Al2PbBr6 (R3)

This crystal was modelled from Ga2PbBr6 (R3; itself a constructed crystal) by replacing Ga by Al.

VASP relaxed the cell in r2SCAN+D3(BJ), with PBE PAW potentials (Al, Br, Pb_d), a 450 eV cutoff, Gaussian smearing of 0.02 eV. That geometry also served for the hybrid HSE06+D3(BJ) (VASP). A copy was also relaxed with rev-vdW-DF2 (VASP).

Computing times, on virtual CPUs of a shared AMD EPYC server
Method | k-points | One run
r2SCAN+D3(BJ) (VASP) | 5×5×5 | 3.7 min on 4 CPUs
rev-vdW-DF2 (VASP) | 5×5×5 | 3.4 min on 2 CPUs
HSE06+D3(BJ) (VASP) | 3×3×3 | 3.1 min on 16 CPUs
DD-r2SCANH (VASP) | 3×3×3 | 2.7 min on 16 CPUs
One run is the wall time to compute the 9-atom cell from scratch, at fixed geometry with those k-points, plus any analysis of its bands, orbitals and charges, which differs between methods. One run of DD-r2SCANH (VASP) leaves out the run for its permittivity.

Spin-orbit coupling is left out of the properties listed below, though the crystal holds Pb. The formation energy's elemental references include the Br2 molecule.

The crystal is trigonal (R3). Its primitive cell in extended XYZ format, in Å:
9
Lattice="3.4068 1.9669 7.4747 -3.4068 1.9669 7.4747 0 -3.9338 7.4747" pbc="T T T"
Al 0 0 16.207
Al 0 0 13.713
Br -1.132 -1.894 12.867
Br -1.074 1.927 12.867
Br 2.206 -0.033 12.867
Br 1.147 2.046 9.574
Br 1.198 -2.016 9.574
Br -2.345 -0.03 9.574
Pb 0 0 0.004

Band gap (eV): r2SCAN+D3(BJ) gives 2.66, HSE06+D3(BJ) gives 3.21, rev-vdW-DF2 gives 2.32
Formation energy (eV/atom): r2SCAN+D3(BJ) gives −1.245, rev-vdW-DF2 gives −1.171
Volume per atom (Å³): r2SCAN+D3(BJ) gives 33.39, rev-vdW-DF2 gives 33.27
Bulk modulus (GPa): r2SCAN+D3(BJ) gives 10, rev-vdW-DF2 gives 10

In r2SCAN+D3(BJ) the gap is indirect; the valence edge is mainly Br p; the conduction edge is mainly Pb p and Br p. The hybrid DD-r2SCANH in the program VASP disagrees on the band gap, giving 4.12 eV.

At 0 K, rev-vdW-DF2 finds no imaginary vibration at the zone centre, though the machine-learned potential MACE-MPA-0+D3(BJ) finds a vibration that is very soft or unstable.